Relaxed structures from a DFT study of Ti at the coincidence interface of Ru(0001) with Ti(0001)

They can include metastable forms and reference structures, such as a clean host or a free molecule. Learned potentials proposed many of the starting structures, and made any amorphous part.

A periodic cell (Ru95Ti53), relaxed in r2SCAN with the first 29 atoms held:
148
Lattice="10.8168 0 0 -5.4084 9.3676 0 -5.4084 3.1225 21.8611" pbc="T T T"
Ti -4.581 6.018 18.827
Ti 5.49 3.174 18.908
Ti -2.504 3.744 18.884
Ti 0.239 4.628 18.886
Ti 3.228 5.356 18.884
Ti -1.746 6.794 18.908
Ti 1.175 7.486 18.897
Ti -6.671 8.085 18.908
Ti -3.651 8.953 18.884
Ti -0.779 9.666 18.897
Ti -8.731 10.269 18.897
Ti -5.787 10.888 18.886
Ti -2.787 11.906 18.886
Ru 3.575 4.398 21.034
Ru -4.574 4.484 21.018
Ru -1.848 4.523 21.034
Ru -5.912 6.779 21.018
Ru -3.257 6.791 21.018
Ru -0.455 6.775 21.002
Ru 2.245 6.794 21.012
Ru -4.653 9.132 21.034
Ru -1.913 9.085 21.012
Ru 0.827 9.14 21.046
Ru -7.3 9.213 21.002
Ru -0.58 11.433 21.002
Ru -8.667 11.541 21.012
Ru 0.93 4.431 21.095
Ru -3.303 11.407 21.095
Ru -5.962 11.584 21.095
Ru -0.522 2.111 1.317
Ru 2.184 2.115 1.317
Ru 4.908 2.116 1.339
Ru 7.613 2.123 1.348
Ru 3.549 4.439 1.312
Ru -1.866 4.478 1.309
Ru 0.829 4.458 1.32
Ru 6.256 4.455 1.314
Ru -3.234 6.815 1.308
Ru -0.533 6.816 1.34
Ru 2.179 6.774 1.347
Ru 4.876 6.784 1.31
Ru -4.601 9.137 1.309
Ru 3.525 9.12 1.341
Ru -1.893 9.155 1.348
Ru 0.83 9.14 1.362
Ru 0.832 1.333 3.429
Ru 3.53 1.34 3.434
Ru 8.954 1.331 3.433
Ru -0.516 3.674 3.427
Ru 2.183 3.674 3.429
Ru 4.893 3.679 3.43
Ru 7.602 3.682 3.431
Ru -1.877 6.018 3.425
Ru 0.827 6.012 3.44
Ru 3.538 6.006 3.433
Ru 6.24 6.017 3.434
Ru -3.234 8.365 3.43
Ru 4.89 8.356 3.424
Ru 6.247 1.341 3.452
Ru 2.187 8.349 3.457
Ru -0.529 8.36 3.457
Ru -0.515 2.113 5.582
Ru 2.185 2.115 5.587
Ru 4.889 2.1 5.576
Ru 7.583 2.102 5.587
Ru -1.859 4.456 5.568
Ru 0.838 4.455 5.589
Ru 3.531 4.468 5.577
Ru 6.241 4.451 5.576
Ru -3.205 6.794 5.557
Ru -0.507 6.791 5.595
Ru 2.191 6.8 5.603
Ru 4.878 6.803 5.562
Ru -4.568 9.146 5.582
Ru -1.865 9.14 5.595
Ru 0.836 9.142 5.593
Ru 3.538 9.15 5.588
Ru -1.885 1.349 7.7
Ru 0.837 1.332 7.703
Ru 3.533 1.317 7.703
Ru 6.227 1.347 7.729
Ru -3.217 3.665 7.666
Ru -0.519 3.673 7.69
Ru 2.193 3.68 7.698
Ru 4.856 3.656 7.683
Ru -4.571 6.037 7.665
Ru -1.855 5.994 7.684
Ru 0.861 6.02 7.711
Ru 3.566 6.031 7.708
Ru -3.211 8.335 7.672
Ru -0.509 8.345 7.712
Ru -5.921 8.377 7.67
Ru 2.196 8.37 7.717
Ti 6.101 4.439 9.639
Ru -1.877 4.383 9.849
Ru -3.162 6.714 9.803
Ru 4.961 6.906 9.847
Ru -4.494 9.142 9.843
Ru 0.828 9.149 9.836
Ru -0.502 2.124 9.854
Ru 2.168 2.14 9.857
Ru 4.807 2.084 9.909
Ru 7.542 2.115 9.909
Ru 0.822 4.427 9.853
Ru 3.455 4.522 9.915
Ru -0.484 6.731 9.865
Ru 2.255 6.853 9.892
Ru -1.863 9.06 9.871
Ru 3.578 9.198 9.854
Ti -2.016 2.187 12.002
Ti 0.831 2.903 12.049
Ti 3.799 3.539 12.041
Ti -1.286 5.181 12.008
Ti 1.55 5.755 11.983
Ti 4.415 6.374 12.04
Ti -3.45 7.373 12.011
Ti -0.457 8.025 11.976
Ti 2.426 8.643 11.972
Ti -5.531 9.348 11.993
Ti -2.512 10.178 11.983
Ti 0.484 10.822 12.007
Ti -4.034 4.34 12.111
Ti 2.487 2.431 14.336
Ti 5.408 3.163 14.299
Ti -2.494 3.837 14.308
Ti 0.369 4.585 14.323
Ti 3.243 5.286 14.322
Ti -4.589 6.018 14.284
Ti -1.695 6.766 14.281
Ti 1.222 7.468 14.27
Ti -6.678 8.18 14.288
Ti -3.76 8.951 14.306
Ti -0.855 9.644 14.281
Ti 2.08 10.339 14.291
Ti -5.826 11.049 14.323
Ti 0.818 2.904 16.631
Ti 3.784 3.634 16.588
Ti -4.143 4.328 16.596
Ti -1.297 5.102 16.583
Ti 1.635 5.774 16.605
Ti -6.274 6.482 16.565
Ti -3.342 7.255 16.565
Ti -0.436 7.948 16.607
Ti 2.486 8.65 16.607
Ti -5.431 9.337 16.583
Ti -2.513 10.119 16.606
Ti 0.414 10.837 16.609
Ti -7.48 11.538 16.606

A slab (Ru95Ti53, net moment 14.4 μB), relaxed in r2SCAN with the first 29 atoms held:
148
Lattice="10.8168 0 0 -5.4084 9.3676 0 0 0 32.56" pbc="T T F"
Ti 4.628 0.299 13.322
Ti 7.493 0.902 13.322
Ti -0.381 1.521 13.312
Ti 2.62 2.539 13.312
Ti 5.489 3.175 13.334
Ti 8.312 3.745 13.309
Ti 0.238 4.629 13.312
Ti 3.227 5.357 13.309
Ti 6.235 6.019 13.253
Ti -1.747 6.795 13.334
Ti 1.174 7.487 13.322
Ti 4.145 8.086 13.334
Ti -3.652 8.955 13.309
Ru 4.827 2.066 15.428
Ru 7.557 2.175 15.438
Ru 6.242 4.485 15.444
Ru -3.258 6.792 15.444
Ru -0.456 6.776 15.428
Ru 2.244 6.795 15.438
Ru 4.903 6.78 15.444
Ru -1.915 9.086 15.438
Ru 3.516 9.214 15.428
Ru 2.104 2.04 15.521
Ru -0.555 2.217 15.521
Ru 0.929 4.432 15.521
Ru 3.573 4.399 15.46
Ru -1.849 4.524 15.46
Ru -4.655 9.133 15.46
Ru 0.826 9.141 15.472
Ti -0.003 0.018 6.499
Ti 2.914 0.749 6.516
Ti 5.827 1.452 6.516
Ti 8.742 2.165 6.516
Ti 0.828 2.896 6.512
Ti 3.736 3.616 6.5
Ti 6.656 4.338 6.499
Ti -1.248 5.054 6.499
Ti 1.646 5.777 6.517
Ti 4.571 6.497 6.499
Ti -3.333 7.224 6.5
Ti -0.421 7.948 6.516
Ti 2.487 8.656 6.517
Ti 4.569 0.256 8.682
Ti 7.488 0.977 8.683
Ti -0.404 1.692 8.683
Ti 2.489 2.432 8.684
Ti 5.398 3.142 8.662
Ti 8.316 3.854 8.663
Ti 0.402 4.566 8.684
Ti 3.323 5.303 8.663
Ti 6.237 6.019 8.66
Ti -1.668 6.731 8.662
Ti 1.244 7.457 8.683
Ti 4.165 8.184 8.662
Ti -3.744 8.902 8.663
Ti 2.899 0.755 11.045
Ti 8.754 2.172 11.046
Ti 3.792 3.635 11.024
Ti 6.68 4.322 11.013
Ti -1.295 5.094 11.025
Ti 1.646 5.76 11.046
Ti 4.544 6.482 11.014
Ti -3.334 7.252 11.013
Ti 5.393 9.328 11.025
Ti 5.828 1.468 11.055
Ti 0.827 2.895 11.072
Ti -0.438 7.942 11.056
Ti 2.497 8.646 11.056
Ru 2.173 0.529 17.636
Ru 4.87 0.538 17.597
Ru 7.578 0.572 17.603
Ru 10.275 0.575 17.629
Ru 3.522 2.877 17.622
Ru 6.208 2.894 17.595
Ru 8.918 2.913 17.634
Ru -0.506 5.241 17.63
Ru 4.882 5.237 17.61
Ru 7.586 5.241 17.605
Ru 2.203 5.251 17.627
Ru -1.865 7.561 17.599
Ru 0.843 7.58 17.596
Ru 3.539 7.601 17.595
Ru 6.232 7.581 17.605
Ru 0.822 2.895 17.652
Ru 2.182 2.101 19.721
Ru 4.882 2.107 19.709
Ru 7.571 2.118 19.707
Ru -1.88 4.472 19.714
Ru 0.833 4.469 19.722
Ru 3.54 4.454 19.716
Ru 6.232 4.458 19.712
Ru -3.231 6.8 19.715
Ru -0.52 6.805 19.712
Ru 2.186 6.806 19.714
Ru 4.88 6.797 19.712
Ru -4.589 9.134 19.713
Ru -1.878 9.129 19.717
Ru 0.823 9.14 19.714
Ru 3.516 9.143 19.704
Ru -0.54 2.12 19.751
Ru 10.287 0.545 21.849
Ru 0.833 2.904 21.845
Ru 8.923 2.905 21.849
Ru 2.165 0.558 21.869
Ru 4.879 0.555 21.864
Ru 7.59 0.563 21.861
Ru 3.525 2.897 21.869
Ru 6.23 2.899 21.869
Ru -0.528 5.229 21.868
Ru 2.177 5.238 21.87
Ru 4.88 5.24 21.877
Ru 7.583 5.238 21.87
Ru -1.883 7.577 21.872
Ru 0.827 7.581 21.865
Ru 3.531 7.584 21.87
Ru 6.231 7.582 21.87
Ru 2.192 2.108 24.019
Ru 4.88 2.119 24.015
Ru 7.565 2.108 24.017
Ru -1.882 4.478 24.02
Ru 0.825 4.477 24.02
Ru 3.527 4.456 24.02
Ru 6.232 4.458 24.019
Ru -3.237 6.798 24.02
Ru -0.528 6.796 24.003
Ru 2.18 6.798 24.017
Ru 4.879 6.8 24.019
Ru -4.572 9.13 24.02
Ru -1.885 9.144 24.003
Ru 0.828 9.144 24.004
Ru 3.51 9.13 24.014
Ti -0.53 2.116 24.069
Ru 4.884 0.548 26.053
Ru 7.573 0.548 26.052
Ru 10.288 0.547 26.067
Ru 2.182 0.551 26.052
Ru 0.833 2.902 26.068
Ru 3.536 2.891 26.061
Ru 6.227 2.89 26.06
Ru 8.93 2.903 26.067
Ru 2.177 5.247 26.06
Ru 4.881 5.238 26.064
Ru 7.588 5.25 26.06
Ru -0.529 5.251 26.054
Ru -1.874 7.587 26.055
Ru 0.818 7.586 26.053
Ru 3.518 7.578 26.061
Ru 6.24 7.578 26.06

A slab (Ru95Ti53, net moment 14.3 μB), relaxed in r2SCAN with the first 29 atoms held:
148
Lattice="10.8168 0 0 -5.4084 9.3676 0 0 0 32.56" pbc="T T F"
Ti 4.628 0.299 13.322
Ti 7.493 0.902 13.322
Ti -0.381 1.521 13.312
Ti 2.62 2.539 13.312
Ti 5.489 3.175 13.334
Ti 8.312 3.745 13.309
Ti 0.238 4.629 13.312
Ti 3.227 5.357 13.309
Ti 6.235 6.019 13.253
Ti -1.747 6.795 13.334
Ti 1.174 7.487 13.322
Ti 4.145 8.086 13.334
Ti -3.652 8.955 13.309
Ru 4.827 2.066 15.428
Ru 7.557 2.175 15.438
Ru 6.242 4.485 15.444
Ru -3.258 6.792 15.444
Ru -0.456 6.776 15.428
Ru 2.244 6.795 15.438
Ru 4.903 6.78 15.444
Ru -1.915 9.086 15.438
Ru 3.516 9.214 15.428
Ru 2.104 2.04 15.521
Ru -0.555 2.217 15.521
Ru 0.929 4.432 15.521
Ru 3.573 4.399 15.46
Ru -1.849 4.524 15.46
Ru -4.655 9.133 15.46
Ru 0.826 9.141 15.472
Ti -0.001 0.016 6.5
Ti 2.916 0.748 6.517
Ti 5.829 1.45 6.517
Ti 8.745 2.163 6.516
Ti 0.83 2.894 6.512
Ti 3.737 3.614 6.499
Ti 6.658 4.335 6.5
Ti -1.247 5.052 6.499
Ti 1.648 5.775 6.517
Ti 4.573 6.495 6.499
Ti -3.331 7.221 6.5
Ti -0.419 7.946 6.516
Ti 2.489 8.654 6.516
Ti 4.571 0.254 8.683
Ti 7.49 0.975 8.683
Ti -0.403 1.69 8.684
Ti 2.489 2.431 8.684
Ti 5.398 3.14 8.662
Ti 8.317 3.852 8.663
Ti 0.403 4.564 8.683
Ti 3.325 5.3 8.663
Ti 6.239 6.018 8.66
Ti -1.667 6.729 8.662
Ti 1.245 7.456 8.682
Ti 4.166 8.182 8.662
Ti -3.743 8.901 8.664
Ti 2.899 0.755 11.046
Ti 8.755 2.173 11.046
Ti 3.792 3.635 11.025
Ti 6.68 4.322 11.013
Ti -1.294 5.093 11.024
Ti 1.645 5.76 11.045
Ti 4.545 6.482 11.013
Ti -3.334 7.251 11.013
Ti 5.393 9.327 11.025
Ti 5.831 1.467 11.056
Ti 0.828 2.895 11.071
Ti -0.437 7.941 11.055
Ti 2.498 8.645 11.056
Ru 2.175 0.527 17.629
Ru 4.87 0.538 17.596
Ru 7.577 0.572 17.595
Ru 10.275 0.573 17.622
Ru 0.826 2.898 17.649
Ru 3.522 2.878 17.638
Ru 6.21 2.896 17.598
Ru 8.915 2.915 17.631
Ru -0.504 5.242 17.624
Ru 2.202 5.249 17.63
Ru 4.882 5.237 17.609
Ru 7.586 5.24 17.608
Ru -1.865 7.562 17.599
Ru 0.842 7.58 17.597
Ru 3.539 7.604 17.596
Ru 6.232 7.582 17.608
Ru -0.54 2.122 19.725
Ru 2.18 2.104 19.728
Ru 4.883 2.108 19.709
Ru 7.576 2.122 19.712
Ru -1.879 4.469 19.723
Ru 0.834 4.466 19.733
Ru 3.539 4.454 19.719
Ru 6.234 4.458 19.721
Ru -3.231 6.801 19.718
Ru -0.521 6.804 19.712
Ru 2.185 6.808 19.711
Ru 4.882 6.801 19.712
Ru -4.592 9.135 19.716
Ru -1.878 9.129 19.72
Ru 0.825 9.14 19.709
Ru 3.522 9.145 19.709
Ru 2.181 0.551 21.86
Ru 4.874 0.551 21.851
Ru 7.583 0.557 21.858
Ru 10.288 0.556 21.865
Ru 0.825 2.902 21.855
Ru 3.528 2.897 21.884
Ru 6.228 2.906 21.86
Ru 8.935 2.902 21.868
Ru -0.525 5.238 21.877
Ru 2.175 5.236 21.86
Ru 4.885 5.236 21.861
Ru 7.582 5.238 21.877
Ru -1.88 7.58 21.878
Ru 0.824 7.58 21.861
Ru 3.53 7.583 21.865
Ru 6.234 7.58 21.869
Ru -0.531 2.116 24.002
Ru 2.185 2.121 24.015
Ru 4.872 2.119 24.009
Ru 7.585 2.117 23.998
Ru 3.528 4.446 24.017
Ru -1.88 4.46 24.018
Ru 0.832 4.454 24.029
Ru 6.226 4.454 24.029
Ru -3.232 6.799 24.019
Ru -0.528 6.801 24.014
Ru 2.175 6.801 23.999
Ru 4.881 6.801 24.003
Ru -4.587 9.14 24.003
Ru -1.88 9.148 24.026
Ru 0.824 9.141 23.999
Ru 3.526 9.142 24
Ru 7.569 0.562 26.041
Ru 10.303 0.563 26.043
Ru 3.527 7.562 26.043
Ru 2.147 0.507 26.06
Ru 4.911 0.505 26.059
Ru 0.768 2.896 26.059
Ti 3.53 2.898 26.14
Ru 6.293 2.896 26.061
Ru 8.938 2.901 26.059
Ru -0.506 5.228 26.068
Ru 7.565 5.228 26.07
Ru 2.149 5.29 26.061
Ru 4.911 5.288 26.061
Ru -1.878 7.607 26.07
Ru 0.822 7.582 26.058
Ru 6.234 7.58 26.059

A slab (Ru96Ti53, net moment 14.1 μB), relaxed in r2SCAN with the first 29 atoms held:
149
Lattice="10.8168 0 0 -5.4084 9.3676 0 0 0 32.56" pbc="T T F"
Ti 4.628 0.299 13.322
Ti 7.493 0.902 13.322
Ti -0.381 1.521 13.312
Ti 2.62 2.539 13.312
Ti 5.489 3.175 13.334
Ti 8.312 3.745 13.309
Ti 0.238 4.629 13.312
Ti 3.227 5.357 13.309
Ti 6.235 6.019 13.253
Ti -1.747 6.795 13.334
Ti 1.174 7.487 13.322
Ti 4.145 8.086 13.334
Ti -3.652 8.955 13.309
Ru 4.827 2.066 15.428
Ru 7.557 2.175 15.438
Ru 6.242 4.485 15.444
Ru -3.258 6.792 15.444
Ru -0.456 6.776 15.428
Ru 2.244 6.795 15.438
Ru 4.903 6.78 15.444
Ru -1.915 9.086 15.438
Ru 3.516 9.214 15.428
Ru 2.104 2.04 15.521
Ru -0.555 2.217 15.521
Ru 0.929 4.432 15.521
Ru 3.573 4.399 15.46
Ru -1.849 4.524 15.46
Ru -4.655 9.133 15.46
Ru 0.826 9.141 15.472
Ti 2.428 8.684 4.733
Ti 5.922 1.377 6.432
Ti 8.695 2.053 6.436
Ti 1.654 5.887 6.433
Ti 4.485 6.578 6.41
Ti -0.308 7.965 6.433
Ti 5.295 9.34 6.42
Ti 2.985 0.763 6.517
Ti 0.809 2.818 6.518
Ti 3.685 3.666 6.508
Ti 6.657 4.301 6.479
Ti -1.217 5.065 6.493
Ti -3.375 7.243 6.484
Ti 2.481 8.65 7.008
Ti 5.352 3.107 8.622
Ti 8.359 3.849 8.623
Ti 0.458 4.526 8.65
Ti 3.302 5.393 8.642
Ti 6.206 5.968 8.609
Ti -1.702 6.778 8.616
Ti -3.744 8.965 8.627
Ti 4.662 0.218 8.659
Ti -0.484 1.633 8.663
Ti 2.491 2.422 8.695
Ti 7.445 1.155 8.844
Ti 1.097 7.306 8.841
Ti 4.352 8.123 8.812
Ti 0.022 0.001 11.035
Ti 2.921 0.74 11.042
Ti 3.798 3.653 11.019
Ti 6.697 4.295 10.995
Ti -1.28 5.127 11.003
Ti 4.562 6.435 11.023
Ti -3.371 7.246 10.991
Ti 2.501 8.64 10.977
Ti 5.778 1.485 11.063
Ti 8.79 2.217 11.057
Ti 0.809 2.881 11.07
Ti 1.663 5.7 11.053
Ti -0.487 7.955 11.065
Ru 2.172 0.527 17.63
Ru 4.87 0.539 17.596
Ru 7.576 0.571 17.598
Ru 10.275 0.572 17.625
Ru 0.824 2.896 17.649
Ru 3.52 2.876 17.624
Ru 6.209 2.894 17.598
Ru 8.915 2.914 17.63
Ru -0.506 5.242 17.623
Ru 2.203 5.249 17.63
Ru 4.882 5.236 17.608
Ru 7.587 5.24 17.608
Ru -1.865 7.561 17.598
Ru 0.843 7.58 17.596
Ru 3.539 7.603 17.598
Ru 6.231 7.581 17.608
Ru -0.539 2.119 19.728
Ru 2.179 2.103 19.728
Ru 4.882 2.106 19.71
Ru 7.574 2.121 19.714
Ru -1.88 4.468 19.72
Ru 0.834 4.465 19.728
Ru 3.538 4.452 19.72
Ru 6.233 4.457 19.716
Ru -3.231 6.8 19.716
Ru -0.52 6.804 19.71
Ru 2.186 6.806 19.714
Ru 4.88 6.799 19.716
Ru -4.593 9.135 19.72
Ru -1.878 9.129 19.714
Ru 0.824 9.141 19.712
Ru 3.521 9.145 19.71
Ru 2.174 0.552 21.87
Ru 4.878 0.553 21.863
Ru 7.582 0.557 21.863
Ru 10.287 0.556 21.87
Ru 0.823 2.897 21.864
Ru 3.527 2.896 21.87
Ru 6.228 2.899 21.87
Ru 8.934 2.899 21.87
Ru -0.528 5.239 21.87
Ru 2.178 5.24 21.87
Ru 4.88 5.24 21.87
Ru 7.582 5.238 21.87
Ru -1.881 7.577 21.87
Ru 0.826 7.581 21.863
Ru 3.53 7.583 21.87
Ru 6.232 7.58 21.871
Ru -0.53 2.116 24.012
Ru 2.175 2.115 24.012
Ru 4.88 2.114 24.008
Ru 7.582 2.116 24.009
Ru -1.881 4.459 24.013
Ru 0.823 4.458 24.012
Ru 3.528 4.456 24.013
Ru 6.231 4.458 24.014
Ru -3.234 6.8 24.014
Ru -0.528 6.801 24.008
Ru 2.175 6.8 24.009
Ru 4.879 6.799 24.014
Ru -4.587 9.141 24.013
Ru -1.881 9.14 24.01
Ru 0.823 9.142 24.009
Ru 3.525 9.141 24.008
Ru 2.174 0.555 26.055
Ru 4.882 0.554 26.055
Ru 7.583 0.553 26.055
Ru 10.287 0.555 26.056
Ru 0.823 2.896 26.054
Ru 3.528 2.896 26.056
Ru 6.234 2.895 26.056
Ru 8.937 2.898 26.056
Ru -0.527 5.24 26.056
Ru 2.176 5.238 26.055
Ru 4.881 5.238 26.056
Ru 7.585 5.239 26.056
Ru -1.88 7.583 26.056
Ru 0.823 7.583 26.055
Ru 3.525 7.58 26.056
Ru 6.23 7.581 26.056

A slab (Ru96Ti53, net moment 14.1 μB), relaxed in r2SCAN with the first 29 atoms held:
149
Lattice="10.8168 0 0 -5.4084 9.3676 0 0 0 32.56" pbc="T T F"
Ti 4.628 0.299 13.322
Ti 7.493 0.902 13.322
Ti -0.381 1.521 13.312
Ti 2.62 2.539 13.312
Ti 5.489 3.175 13.334
Ti 8.312 3.745 13.309
Ti 0.238 4.629 13.312
Ti 3.227 5.357 13.309
Ti 6.235 6.019 13.253
Ti -1.747 6.795 13.334
Ti 1.174 7.487 13.322
Ti 4.145 8.086 13.334
Ti -3.652 8.955 13.309
Ru 4.827 2.066 15.428
Ru 7.557 2.175 15.438
Ru 6.242 4.485 15.444
Ru -3.258 6.792 15.444
Ru -0.456 6.776 15.428
Ru 2.244 6.795 15.438
Ru 4.903 6.78 15.444
Ru -1.915 9.086 15.438
Ru 3.516 9.214 15.428
Ru 2.104 2.04 15.521
Ru -0.555 2.217 15.521
Ru 0.929 4.432 15.521
Ru 3.573 4.399 15.46
Ru -1.849 4.524 15.46
Ru -4.655 9.133 15.46
Ru 0.826 9.141 15.472
Ti -3.399 7.223 4.725
Ti 2.876 0.642 6.429
Ti 6.664 4.465 6.423
Ti -1.328 5.147 6.412
Ti 4.698 6.529 6.417
Ti -0.519 7.911 6.433
Ti -5.313 9.318 6.409
Ti 5.807 1.389 6.519
Ti 8.689 2.226 6.516
Ti 0.834 2.864 6.492
Ti 3.771 3.638 6.49
Ti 1.613 5.806 6.502
Ti 2.56 8.677 6.513
Ti -3.333 7.225 7.002
Ti -0.459 1.671 8.64
Ti 2.54 2.432 8.637
Ti 5.457 3.11 8.631
Ti 8.301 3.953 8.642
Ti 0.38 4.522 8.635
Ti 3.297 5.358 8.616
Ti 1.253 7.528 8.646
Ti 4.255 8.163 8.641
Ti 4.495 0.199 8.658
Ti 7.489 0.979 8.687
Ti 6.09 5.887 8.835
Ti -1.471 6.679 8.812
Ti -3.789 9.107 8.819
Ti -3.319 7.257 10.93
Ti 5.811 1.456 11.05
Ti 8.757 2.19 11.037
Ti 3.811 3.67 11.001
Ti 6.697 4.263 11.026
Ti -1.278 5.042 11.036
Ti 1.611 5.757 11.025
Ti 4.479 6.499 11.024
Ti 5.344 9.339 11.032
Ti 2.939 0.795 11.06
Ti 0.845 2.864 11.05
Ti -0.402 7.972 11.064
Ti 2.51 8.638 11.051
Ru 2.172 0.527 17.629
Ru 4.87 0.539 17.596
Ru 7.576 0.572 17.597
Ru 10.275 0.573 17.626
Ru 0.825 2.896 17.648
Ru 3.521 2.877 17.624
Ru 6.209 2.894 17.599
Ru 8.915 2.915 17.63
Ru -0.506 5.242 17.624
Ru 2.203 5.25 17.63
Ru 4.881 5.237 17.608
Ru 7.586 5.24 17.609
Ru -1.865 7.561 17.599
Ru 0.843 7.58 17.596
Ru 3.538 7.603 17.599
Ru 6.231 7.582 17.609
Ru -0.539 2.12 19.729
Ru 2.179 2.103 19.728
Ru 4.882 2.107 19.71
Ru 7.574 2.121 19.715
Ru -1.88 4.468 19.72
Ru 0.834 4.465 19.727
Ru 3.538 4.453 19.72
Ru 6.233 4.457 19.716
Ru -3.231 6.8 19.716
Ru -0.52 6.804 19.71
Ru 2.186 6.807 19.714
Ru 4.88 6.8 19.716
Ru -4.593 9.136 19.72
Ru -1.878 9.129 19.715
Ru 0.824 9.141 19.712
Ru 3.52 9.145 19.711
Ru 2.174 0.553 21.87
Ru 4.878 0.553 21.863
Ru 7.581 0.558 21.863
Ru 10.287 0.556 21.87
Ru 0.823 2.897 21.864
Ru 3.527 2.897 21.87
Ru 6.228 2.899 21.87
Ru 8.933 2.899 21.871
Ru -0.528 5.239 21.87
Ru 2.178 5.24 21.87
Ru 4.88 5.24 21.87
Ru 7.582 5.239 21.87
Ru -1.881 7.578 21.87
Ru 0.826 7.582 21.863
Ru 3.53 7.583 21.87
Ru 6.232 7.581 21.871
Ru -0.53 2.116 24.012
Ru 2.175 2.115 24.012
Ru 4.88 2.114 24.008
Ru 7.582 2.116 24.01
Ru -1.881 4.459 24.013
Ru 0.823 4.458 24.012
Ru 3.528 4.456 24.014
Ru 6.231 4.458 24.014
Ru -3.234 6.8 24.014
Ru -0.529 6.801 24.008
Ru 2.175 6.8 24.01
Ru 4.879 6.799 24.014
Ru -4.587 9.142 24.013
Ru -1.881 9.141 24.01
Ru 0.823 9.142 24.01
Ru 3.525 9.142 24.009
Ru 2.174 0.555 26.056
Ru 4.882 0.555 26.055
Ru 7.583 0.554 26.055
Ru 10.287 0.555 26.056
Ru 0.823 2.897 26.054
Ru 3.528 2.896 26.056
Ru 6.234 2.896 26.057
Ru 8.937 2.898 26.056
Ru -0.527 5.24 26.056
Ru 2.176 5.238 26.056
Ru 4.881 5.238 26.056
Ru 7.585 5.24 26.056
Ru -1.88 7.583 26.056
Ru 0.823 7.583 26.055
Ru 3.525 7.58 26.056
Ru 6.23 7.581 26.056
